Relaxed structures: I4/mmm Ca4As2O(101) on Cmcm SnSe(010)

3 cells of Ca4As2O(101) on 6 of SnSe(010), with [1-1-1] along [001]; the film is strained by +2.3% and −3.0% in the plane and +0.3% along its normal. The learned potential PET-MAD placed the film on the substrate, for up to three pairs of terminations. DFT then relaxed up to 6 Å on each side of the interface, with the rest of the substrate held and the rest of the film rigid, and the same atoms of each slab alone.

The interface (36 As, 72 Ca, 18 O, 48 Se and 48 Sn atoms), relaxed in r2SCAN+rVV10:
222
Lattice="-8.4568 0 0 -4.2284 -12.7658 0 0 0 61.44" pbc="T T F"
Sn -7.536 -8.677 6.747
Sn -3.308 -8.677 6.747
Sn -7.536 -4.422 6.747
Sn -3.308 -4.422 6.747
Sn -7.536 -0.167 6.747
Sn -3.308 -0.167 6.747
Se -9.493 -10.709 6.993
Se -5.265 -10.709 6.993
Se -9.493 -6.454 6.993
Se -5.265 -6.454 6.993
Se -5.265 -2.199 6.993
Se -1.036 -2.199 6.993
Se -7.384 -8.587 9.447
Se -3.156 -8.587 9.447
Se -7.384 -4.332 9.447
Se -3.156 -4.332 9.447
Se -7.384 -0.076 9.447
Se -3.156 -0.076 9.447
Sn -9.666 -10.826 9.695
Sn -5.438 -10.826 9.695
Sn -9.666 -6.571 9.695
Sn -5.438 -6.571 9.695
Sn -5.438 -2.316 9.695
Sn -1.209 -2.316 9.695
Sn -11.628 -10.638 12.684
Sn -7.4 -10.638 12.684
Sn -7.4 -6.383 12.684
Sn -3.171 -6.383 12.684
Sn -7.4 -2.128 12.684
Sn -3.171 -2.128 12.684
Se -9.514 -8.511 12.93
Se -5.285 -8.511 12.93
Se -9.514 -4.255 12.93
Se -5.285 -4.255 12.93
Se -5.285 0 12.93
Se -1.057 0 12.93
Se -11.628 -10.638 15.389
Se -7.4 -10.638 15.389
Se -7.4 -6.383 15.389
Se -3.171 -6.383 15.389
Se -7.4 -2.128 15.389
Se -3.171 -2.128 15.389
Sn -9.514 -8.511 15.636
Sn -5.285 -8.511 15.636
Sn -9.514 -4.255 15.636
Sn -5.285 -4.255 15.636
Sn -5.285 0 15.636
Sn -1.057 0 15.636
Sn -7.4 -8.511 18.552
Sn -3.171 -8.511 18.552
Sn -7.4 -4.255 18.552
Sn -3.171 -4.255 18.552
Sn -7.4 0 18.552
Sn -3.171 0 18.552
Se -9.514 -10.638 18.798
Se -5.285 -10.638 18.798
Se -9.514 -6.383 18.798
Se -5.285 -6.383 18.798
Se -5.285 -2.128 18.798
Se -1.057 -2.128 18.798
Se -7.4 -8.511 21.258
Se -3.171 -8.511 21.258
Se -7.4 -4.255 21.258
Se -3.171 -4.255 21.258
Se -7.4 0 21.258
Se -3.171 0 21.258
Sn -9.514 -10.638 21.504
Sn -5.285 -10.638 21.504
Sn -9.514 -6.383 21.504
Sn -5.285 -6.383 21.504
Sn -5.285 -2.128 21.504
Sn -1.057 -2.128 21.504
Sn -11.914 -11.19 24.398
Sn -3.301 -6.924 24.351
Sn -7.532 -11.211 24.473
Sn -7.534 -7.004 24.467
Sn -3.29 -2.654 24.465
Se -1.216 -0.283 24.543
Se -5.381 -8.786 24.646
Se -5.493 -4.533 24.631
Sn -7.77 -2.672 24.634
Se -9.676 -8.821 24.737
Se -9.73 -4.496 24.705
Se -5.493 -0.27 24.705
Se -3.328 -6.668 27.105
Se -7.516 -10.827 27.234
Se -7.641 -6.631 27.225
Sn -5.518 -4.971 27.205
Se -3.391 -2.328 27.246
Se -11.716 -10.925 27.347
Sn -5.601 -0.45 27.331
Sn -9.578 -8.96 27.428
Sn -5.07 -8.883 27.593
Se -7.573 -2.393 27.581
Sn -1.205 -0.26 27.722
Sn -1.682 -4.418 27.863
Ca -5.302 -3.234 29.711
Ca -8.21 -11.94 29.835
Ca -6.89 -7.644 29.869
As -5.591 -12.726 30.441
As -4.267 -8.443 30.448
As -2.745 -4.2 30.439
Ca -11.53 -11.117 30.512
Ca -10.198 -6.963 30.515
Ca -8.585 -2.642 30.57
As -8.68 -9.518 31.356
As -7.188 -5.198 31.352
As -5.796 -0.955 31.399
Ca -5.885 -10.256 32.341
Ca -4.493 -5.998 32.313
Ca -3.029 -1.778 32.344
O -11.917 -10.987 32.857
Ca -11.187 -8.877 32.922
O -10.466 -6.754 32.855
Ca -9.708 -4.641 32.893
O -9.052 -2.481 32.872
Ca -8.315 -0.365 32.925
Ca -9.493 -11.658 33.641
Ca -8.104 -7.414 33.638
Ca -6.664 -3.16 33.647
As -6.703 -12.355 34.514
As -5.307 -8.098 34.532
As -3.874 -3.846 34.515
Ca -4.041 -10.823 35.081
Ca -2.632 -6.568 35.081
Ca -1.222 -2.312 35.081
As -9.849 -9.279 35.681
As -8.44 -5.024 35.681
As -7.03 -0.769 35.681
Ca -7.088 -9.941 36.511
Ca -5.678 -5.685 36.511
Ca -4.269 -1.43 36.511
O -4.662 -10.652 37.26
Ca -3.957 -8.525 37.259
O -3.253 -6.396 37.26
Ca -2.547 -4.269 37.259
O -1.843 -2.141 37.26
Ca -1.138 -0.014 37.259
Ca -10.692 -11.36 38.01
Ca -9.283 -7.105 38.01
Ca -7.874 -2.849 38.01
As -7.929 -12.025 38.84
As -6.519 -7.77 38.84
As -5.11 -3.515 38.84
Ca -5.282 -10.482 39.438
Ca -3.873 -6.227 39.438
Ca -2.463 -1.972 39.438
As -11.09 -8.939 40.038
As -9.681 -4.683 40.038
As -8.272 -0.428 40.038
Ca -8.329 -9.6 40.867
Ca -6.92 -5.345 40.867
Ca -5.51 -1.089 40.867
Ca -6.607 -12.439 41.616
O -5.903 -10.311 41.617
Ca -5.198 -8.184 41.616
O -4.494 -6.056 41.617
Ca -3.788 -3.929 41.616
O -3.084 -1.801 41.617
Ca -11.934 -11.019 42.367
Ca -10.524 -6.764 42.367
Ca -9.115 -2.509 42.367
As -9.17 -11.684 43.197
As -7.76 -7.429 43.197
As -6.351 -3.174 43.197
Ca -6.524 -10.142 43.795
Ca -5.114 -5.886 43.795
Ca -3.704 -1.631 43.795
As -3.875 -8.598 44.394
As -2.465 -4.343 44.394
As -1.056 -0.087 44.394
Ca -9.57 -9.259 45.224
Ca -8.161 -5.004 45.224
Ca -6.751 -0.749 45.224
Ca -7.848 -12.099 45.973
O -7.144 -9.97 45.974
Ca -6.439 -7.843 45.973
O -5.735 -5.715 45.974
Ca -5.029 -3.588 45.973
O -4.325 -1.46 45.974
Ca -4.718 -10.679 46.723
Ca -3.308 -6.423 46.723
Ca -1.899 -2.168 46.723
As -10.411 -11.344 47.554
As -9.001 -7.089 47.554
As -7.592 -2.833 47.554
Ca -7.765 -9.801 48.152
Ca -6.355 -5.546 48.152
Ca -4.946 -1.291 48.152
As -6.525 -12.513 48.751
As -5.116 -8.257 48.751
As -3.706 -4.002 48.751
Ca -10.811 -8.919 49.581
Ca -9.402 -4.663 49.581
Ca -7.992 -0.408 49.581
Ca -9.116 -11.748 50.313
O -8.44 -9.613 50.313
Ca -7.706 -7.492 50.313
O -7.031 -5.357 50.313
Ca -6.297 -3.237 50.313
O -5.621 -1.102 50.313
Ca -5.995 -10.304 51.019
Ca -4.586 -6.049 51.019
Ca -3.176 -1.794 51.019
As -11.652 -11.007 51.862
As -10.243 -6.751 51.862
As -8.833 -2.496 51.862
Ca -8.884 -9.493 52.571
Ca -7.475 -5.237 52.571
Ca -6.066 -0.982 52.571
As -7.783 -12.2 53.002
As -6.374 -7.944 53.002
As -4.964 -3.689 53.002
Ca -3.508 -8.556 53.5
Ca -2.099 -4.301 53.5
Ca -0.689 -0.045 53.5
O -10.071 -9.144 54.562
O -8.662 -4.889 54.562
O -7.252 -0.634 54.562
Ca -10.202 -11.448 54.7
Ca -8.793 -7.193 54.7
Ca -7.383 -2.937 54.7

The strained slab of I4/mmm Ca4As2O(101) alone (36 As, 72 Ca and 18 O atoms), relaxed in r2SCAN+rVV10:
126
Lattice="-8.4568 0 0 -4.2284 -12.7658 0 0 0 38.4" pbc="T T F"
Ca -8.149 -12.03 6.794
Ca -6.738 -7.776 6.795
Ca -5.325 -3.518 6.798
As -2.753 -4.163 7.345
As -5.576 -12.673 7.35
As -4.165 -8.422 7.353
Ca -11.577 -11.121 7.467
Ca -10.164 -6.867 7.467
Ca -8.756 -2.609 7.464
As -8.664 -9.534 8.161
As -7.253 -5.279 8.163
As -5.845 -1.023 8.16
Ca -5.89 -10.286 9.238
Ca -4.478 -6.033 9.236
Ca -3.072 -1.776 9.236
O -11.825 -11.021 9.794
Ca -11.176 -8.88 9.814
O -10.418 -6.764 9.794
Ca -9.771 -4.622 9.812
O -9.01 -2.508 9.793
Ca -8.36 -0.37 9.814
Ca -9.528 -11.683 10.542
Ca -8.115 -7.419 10.542
Ca -6.707 -3.171 10.542
As -6.723 -12.364 11.45
As -5.313 -8.109 11.451
As -3.904 -3.854 11.451
Ca -4.032 -10.836 11.988
Ca -2.623 -6.581 11.988
Ca -1.213 -2.326 11.988
As -9.84 -9.293 12.588
As -8.431 -5.037 12.588
As -7.021 -0.782 12.588
Ca -7.079 -9.954 13.418
Ca -5.669 -5.699 13.418
Ca -4.26 -1.444 13.418
O -4.653 -10.665 14.167
Ca -3.948 -8.538 14.166
O -3.243 -6.41 14.167
Ca -2.538 -4.283 14.166
O -1.834 -2.155 14.167
Ca -1.129 -0.027 14.166
Ca -10.683 -11.373 14.917
Ca -9.274 -7.118 14.917
Ca -7.864 -2.863 14.917
As -7.92 -12.038 15.747
As -6.51 -7.783 15.747
As -5.101 -3.528 15.747
Ca -5.273 -10.496 16.345
Ca -3.864 -6.24 16.345
Ca -2.454 -1.985 16.345
As -11.081 -8.952 16.945
As -9.672 -4.697 16.945
As -8.263 -0.442 16.945
Ca -8.32 -9.613 17.774
Ca -6.91 -5.358 17.774
Ca -5.501 -1.103 17.774
Ca -6.598 -12.453 18.523
O -5.894 -10.324 18.524
Ca -5.189 -8.197 18.523
O -4.484 -6.069 18.524
Ca -3.779 -3.942 18.523
O -3.075 -1.814 18.524
Ca -11.924 -11.033 19.274
Ca -10.515 -6.777 19.274
Ca -9.105 -2.522 19.274
As -9.161 -11.698 20.104
As -7.751 -7.442 20.104
As -6.342 -3.187 20.104
Ca -6.514 -10.155 20.702
Ca -5.105 -5.9 20.702
Ca -3.695 -1.645 20.702
As -3.866 -8.611 21.301
As -2.456 -4.356 21.301
As -1.047 -0.101 21.301
Ca -9.561 -9.273 22.131
Ca -8.152 -5.017 22.131
Ca -6.742 -0.762 22.131
Ca -7.839 -12.112 22.88
O -7.135 -9.984 22.881
Ca -6.43 -7.857 22.88
O -5.726 -5.729 22.881
Ca -5.02 -3.601 22.88
O -4.316 -1.473 22.881
Ca -4.709 -10.692 23.63
Ca -3.299 -6.437 23.63
Ca -1.89 -2.182 23.63
As -10.402 -11.357 24.461
As -8.992 -7.102 24.461
As -7.583 -2.847 24.461
Ca -7.756 -9.814 25.059
Ca -6.346 -5.559 25.059
Ca -4.936 -1.304 25.059
As -6.516 -12.526 25.658
As -5.107 -8.271 25.658
As -3.697 -4.016 25.658
Ca -10.802 -8.932 26.488
Ca -9.393 -4.677 26.488
Ca -7.983 -0.422 26.488
Ca -9.106 -11.761 27.22
O -8.431 -9.626 27.22
Ca -7.697 -7.506 27.22
O -7.022 -5.371 27.22
Ca -6.288 -3.25 27.22
O -5.612 -1.115 27.22
Ca -5.986 -10.318 27.926
Ca -4.577 -6.062 27.926
Ca -3.167 -1.807 27.926
As -11.643 -11.02 28.769
As -10.234 -6.765 28.769
As -8.824 -2.509 28.769
Ca -8.875 -9.506 29.477
Ca -7.466 -5.251 29.477
Ca -6.056 -0.996 29.477
As -7.774 -12.213 29.909
As -6.365 -7.958 29.909
As -4.955 -3.702 29.909
Ca -3.499 -8.569 30.407
Ca -2.089 -4.314 30.407
Ca -0.68 -0.059 30.407
O -10.062 -9.158 31.469
O -8.653 -4.902 31.469
O -7.243 -0.647 31.469
Ca -10.193 -11.461 31.606
Ca -8.783 -7.206 31.606
Ca -7.374 -2.951 31.606

The interface (36 As, 72 Ca, 18 O, 48 Se and 48 Sn atoms), relaxed in r2SCAN+rVV10:
222
Lattice="-8.4568 0 0 -4.2284 -12.7658 0 0 0 61.44" pbc="T T F"
Sn -7.536 -8.677 6.761
Sn -3.308 -8.677 6.761
Sn -7.536 -4.422 6.761
Sn -3.308 -4.422 6.761
Sn -7.536 -0.167 6.761
Sn -3.308 -0.167 6.761
Se -9.493 -10.709 7.007
Se -5.265 -10.709 7.007
Se -9.493 -6.454 7.007
Se -5.265 -6.454 7.007
Se -5.265 -2.199 7.007
Se -1.036 -2.199 7.007
Se -7.384 -8.587 9.462
Se -3.156 -8.587 9.462
Se -7.384 -4.332 9.462
Se -3.156 -4.332 9.462
Se -7.384 -0.076 9.462
Se -3.156 -0.076 9.462
Sn -9.666 -10.826 9.71
Sn -5.438 -10.826 9.71
Sn -9.666 -6.571 9.71
Sn -5.438 -6.571 9.71
Sn -5.438 -2.316 9.71
Sn -1.209 -2.316 9.71
Sn -11.628 -10.638 12.698
Sn -7.4 -10.638 12.698
Sn -7.4 -6.383 12.698
Sn -3.171 -6.383 12.698
Sn -7.4 -2.128 12.698
Sn -3.171 -2.128 12.698
Se -9.514 -8.511 12.944
Se -5.285 -8.511 12.944
Se -9.514 -4.255 12.944
Se -5.285 -4.255 12.944
Se -5.285 0 12.944
Se -1.057 0 12.944
Se -11.628 -10.638 15.404
Se -7.4 -10.638 15.404
Se -7.4 -6.383 15.404
Se -3.171 -6.383 15.404
Se -7.4 -2.128 15.404
Se -3.171 -2.128 15.404
Sn -9.514 -8.511 15.65
Sn -5.285 -8.511 15.65
Sn -9.514 -4.255 15.65
Sn -5.285 -4.255 15.65
Sn -5.285 0 15.65
Sn -1.057 0 15.65
Sn -7.4 -8.511 18.567
Sn -3.171 -8.511 18.567
Sn -7.4 -4.255 18.567
Sn -3.171 -4.255 18.567
Sn -7.4 0 18.567
Sn -3.171 0 18.567
Se -9.514 -10.638 18.813
Se -5.285 -10.638 18.813
Se -9.514 -6.383 18.813
Se -5.285 -6.383 18.813
Se -5.285 -2.128 18.813
Se -1.057 -2.128 18.813
Se -7.4 -8.511 21.273
Se -3.171 -8.511 21.273
Se -7.4 -4.255 21.273
Se -3.171 -4.255 21.273
Se -7.4 0 21.273
Se -3.171 0 21.273
Sn -9.514 -10.638 21.519
Sn -5.285 -10.638 21.519
Sn -9.514 -6.383 21.519
Sn -5.285 -6.383 21.519
Sn -5.285 -2.128 21.519
Sn -1.057 -2.128 21.519
Sn -7.582 -10.326 24.35
Sn -7.437 -5.958 24.346
Sn -11.746 -10.294 24.454
Se -5.311 -4.171 24.474
Se -9.455 -12.647 24.574
Sn -3.345 -6.09 24.618
Sn -7.554 -1.958 24.571
Sn -3.213 -1.893 24.643
Se -5.288 -8.339 24.707
Se -9.61 -8.464 24.813
Se -9.487 -4.11 24.89
Se -1.092 -0.005 24.918
Se -7.297 -10.574 27.065
Se -7.505 -6.396 27.092
Sn -9.624 -12.418 27.197
Se -11.686 -10.567 27.192
Se -7.35 -1.97 27.333
Sn -5.554 -8.401 27.443
Se -3.15 -6.213 27.447
Sn -9.685 -8.193 27.547
Se -3.202 -2.128 27.47
Sn -5.184 -12.58 27.608
Sn -5.318 -4.059 27.563
Sn -9.545 -4.101 27.688
Ca -8.152 -10.212 29.804
O -5.409 -3.993 29.754
Ca -5.239 -1.546 29.764
Ca -6.735 -6.064 29.864
O -6.837 -8.305 29.998
O -8.272 -12.442 30.083
Ca -3.464 -4.6 30.912
Ca -4.905 -8.879 31.012
Ca -2.107 -0.307 30.983
As -9.116 -5.207 31.472
As -7.723 -0.925 31.532
As -10.554 -9.441 31.577
Ca -6.588 -3.613 31.887
Ca -9.429 -12.137 31.991
Ca -8.023 -7.964 31.97
As -5.227 -6.355 32.6
As -3.832 -2.177 32.615
As -6.634 -10.64 32.709
Ca -3.876 -11.345 33.527
Ca -2.465 -7.087 33.511
Ca -1.029 -2.82 33.491
O -9.838 -12.045 34.238
Ca -9.18 -9.902 34.228
O -8.446 -7.772 34.211
Ca -7.764 -5.642 34.172
O -7.07 -3.516 34.165
Ca -6.357 -1.396 34.193
Ca -7.476 -12.726 34.946
Ca -6.066 -8.471 34.946
Ca -4.657 -4.216 34.946
As -3.302 -9.136 35.777
As -1.893 -4.881 35.777
As -0.483 -0.626 35.777
Ca -10.522 -11.849 36.374
Ca -9.113 -7.593 36.374
Ca -7.703 -3.338 36.374
As -7.874 -10.305 36.974
As -6.464 -6.05 36.974
As -5.055 -1.795 36.974
Ca -5.112 -10.966 37.804
Ca -3.703 -6.711 37.804
Ca -2.293 -2.456 37.804
O -11.143 -11.677 38.553
Ca -10.438 -9.55 38.552
O -9.733 -7.422 38.553
Ca -9.028 -5.295 38.552
O -8.324 -3.167 38.553
Ca -7.619 -1.04 38.552
Ca -8.717 -12.386 39.303
Ca -7.307 -8.131 39.303
Ca -5.898 -3.875 39.303
As -4.543 -8.796 40.133
As -3.134 -4.54 40.133
As -1.725 -0.285 40.133
Ca -11.763 -11.508 40.731
Ca -10.354 -7.253 40.731
Ca -8.944 -2.998 40.731
As -9.115 -9.964 41.331
As -7.705 -5.709 41.331
As -6.296 -1.454 41.331
Ca -6.353 -10.626 42.161
Ca -4.944 -6.37 42.161
Ca -3.534 -2.115 42.161
O -3.927 -11.337 42.91
Ca -3.222 -9.21 42.909
O -2.518 -7.082 42.91
Ca -1.813 -4.955 42.909
O -1.108 -2.826 42.91
Ca -0.403 -0.699 42.909
Ca -9.958 -12.045 43.66
Ca -8.548 -7.79 43.66
Ca -7.139 -3.535 43.66
As -7.194 -12.71 44.49
As -5.785 -8.455 44.49
As -4.375 -4.2 44.49
Ca -4.548 -11.168 45.088
Ca -3.138 -6.912 45.088
Ca -1.729 -2.657 45.088
As -10.356 -9.624 45.688
As -8.946 -5.369 45.688
As -7.537 -1.113 45.688
Ca -7.594 -10.285 46.518
Ca -6.185 -6.03 46.518
Ca -4.775 -1.775 46.518
O -5.168 -10.996 47.267
Ca -4.463 -8.869 47.266
O -3.759 -6.741 47.267
Ca -3.054 -4.614 47.266
O -2.349 -2.486 47.267
Ca -1.644 -0.359 47.266
Ca -11.199 -11.704 48.017
Ca -9.789 -7.449 48.017
Ca -8.38 -3.194 48.017
As -8.435 -12.37 48.847
As -7.026 -8.114 48.847
As -5.616 -3.859 48.847
Ca -5.789 -10.827 49.445
Ca -4.379 -6.572 49.445
Ca -2.97 -2.316 49.445
As -3.097 -9.298 49.983
As -1.687 -5.043 49.983
As -0.278 -0.788 49.983
Ca -8.749 -9.98 50.894
Ca -7.339 -5.725 50.894
Ca -5.93 -1.47 50.894
O -6.449 -10.644 51.64
Ca -5.685 -8.53 51.615
O -5.04 -6.389 51.64
Ca -4.275 -4.275 51.615
O -3.63 -2.134 51.64
Ca -2.866 -0.02 51.615
Ca -3.933 -11.372 52.198
Ca -2.524 -7.117 52.198
Ca -1.115 -2.862 52.198
As -9.616 -12.131 53.269
As -8.207 -7.876 53.269
As -6.797 -3.62 53.269
Ca -6.708 -10.542 53.967
Ca -5.298 -6.287 53.967
Ca -3.889 -2.031 53.967
As -4.25 -8.987 54.085
As -2.84 -4.732 54.085
As -1.431 -0.477 54.085
Ca -10.138 -9.634 54.636
Ca -8.729 -5.379 54.636
Ca -7.319 -1.124 54.636

The strained slab of I4/mmm Ca4As2O(101) alone (36 As, 72 Ca and 18 O atoms), relaxed in r2SCAN+rVV10:
126
Lattice="-8.4568 0 0 -4.2284 -12.7658 0 0 0 38.4" pbc="T T F"
Ca -8.054 -10.22 6.808
Ca -6.645 -5.965 6.807
Ca -5.235 -1.71 6.808
O -8.21 -12.514 6.922
O -6.8 -8.259 6.922
O -5.391 -4.004 6.922
Ca -4.906 -8.837 8.012
Ca -3.497 -4.582 8.012
Ca -2.088 -0.327 8.012
As -10.517 -9.46 8.474
As -9.108 -5.205 8.474
As -7.699 -0.95 8.474
Ca -9.423 -12.163 8.899
Ca -8.012 -7.907 8.899
Ca -6.602 -3.653 8.9
As -6.631 -10.645 9.627
As -5.222 -6.39 9.628
As -3.812 -2.135 9.627
Ca -3.837 -11.353 10.476
Ca -2.428 -7.098 10.476
Ca -1.018 -2.843 10.475
O -9.866 -12.039 11.166
Ca -9.175 -9.909 11.159
O -8.457 -7.783 11.166
Ca -7.766 -5.654 11.16
O -7.046 -3.528 11.166
Ca -6.356 -1.398 11.16
Ca -7.472 -12.734 11.913
Ca -6.063 -8.479 11.913
Ca -4.653 -4.223 11.913
As -3.299 -9.144 12.744
As -1.889 -4.888 12.744
As -0.48 -0.633 12.744
Ca -10.519 -11.856 13.342
Ca -9.109 -7.601 13.342
Ca -7.7 -3.346 13.342
As -7.87 -10.313 13.941
As -6.461 -6.057 13.941
As -5.051 -1.802 13.941
Ca -5.109 -10.974 14.771
Ca -3.699 -6.719 14.771
Ca -2.29 -2.463 14.771
O -11.139 -11.685 15.52
Ca -10.434 -9.558 15.519
O -9.73 -7.43 15.52
Ca -9.025 -5.303 15.519
O -8.321 -3.174 15.52
Ca -7.615 -1.047 15.519
Ca -8.713 -12.393 16.27
Ca -7.304 -8.138 16.27
Ca -5.894 -3.883 16.27
As -4.54 -8.803 17.101
As -3.131 -4.548 17.101
As -1.721 -0.293 17.101
Ca -11.76 -11.516 17.698
Ca -10.351 -7.26 17.698
Ca -8.941 -3.005 17.698
As -9.111 -9.972 18.298
As -7.702 -5.717 18.298
As -6.292 -1.461 18.298
Ca -6.35 -10.633 19.128
Ca -4.94 -6.378 19.128
Ca -3.531 -2.123 19.128
O -3.924 -11.344 19.877
Ca -3.219 -9.217 19.876
O -2.514 -7.089 19.877
Ca -1.809 -4.962 19.876
O -1.105 -2.834 19.877
Ca -0.4 -0.707 19.876
Ca -9.954 -12.053 20.627
Ca -8.545 -7.797 20.627
Ca -7.135 -3.542 20.627
As -7.191 -12.718 21.457
As -5.781 -8.463 21.457
As -4.372 -4.207 21.457
Ca -4.544 -11.175 22.055
Ca -3.135 -6.92 22.055
Ca -1.725 -2.664 22.055
As -10.352 -9.631 22.655
As -8.943 -5.376 22.655
As -7.533 -1.121 22.655
Ca -7.591 -10.293 23.485
Ca -6.181 -6.037 23.485
Ca -4.772 -1.782 23.485
O -5.165 -11.004 24.234
Ca -4.46 -8.877 24.233
O -3.755 -6.748 24.234
Ca -3.05 -4.621 24.233
O -2.346 -2.493 24.234
Ca -1.641 -0.366 24.233
Ca -11.195 -11.712 24.984
Ca -9.786 -7.457 24.984
Ca -8.376 -3.201 24.984
As -8.432 -12.377 25.814
As -7.022 -8.122 25.814
As -5.613 -3.867 25.814
Ca -5.785 -10.834 26.412
Ca -4.376 -6.579 26.412
Ca -2.966 -2.324 26.412
As -3.093 -9.306 26.95
As -1.684 -5.05 26.95
As -0.274 -0.795 26.95
Ca -8.745 -9.988 27.861
Ca -7.336 -5.732 27.861
Ca -5.926 -1.477 27.861
O -6.446 -10.652 28.607
Ca -5.681 -8.538 28.582
O -5.036 -6.396 28.607
Ca -4.272 -4.283 28.582
O -3.627 -2.141 28.607
Ca -2.862 -0.028 28.582
Ca -3.93 -11.38 29.165
Ca -2.521 -7.124 29.165
Ca -1.111 -2.869 29.165
As -9.613 -12.139 30.236
As -8.203 -7.883 30.236
As -6.794 -3.628 30.236
Ca -6.704 -10.549 30.934
Ca -5.295 -6.294 30.934
Ca -3.885 -2.039 30.934
As -4.246 -8.995 31.052
As -2.837 -4.74 31.052
As -1.427 -0.484 31.052
Ca -10.135 -9.642 31.603
Ca -8.725 -5.386 31.603
Ca -7.316 -1.131 31.603
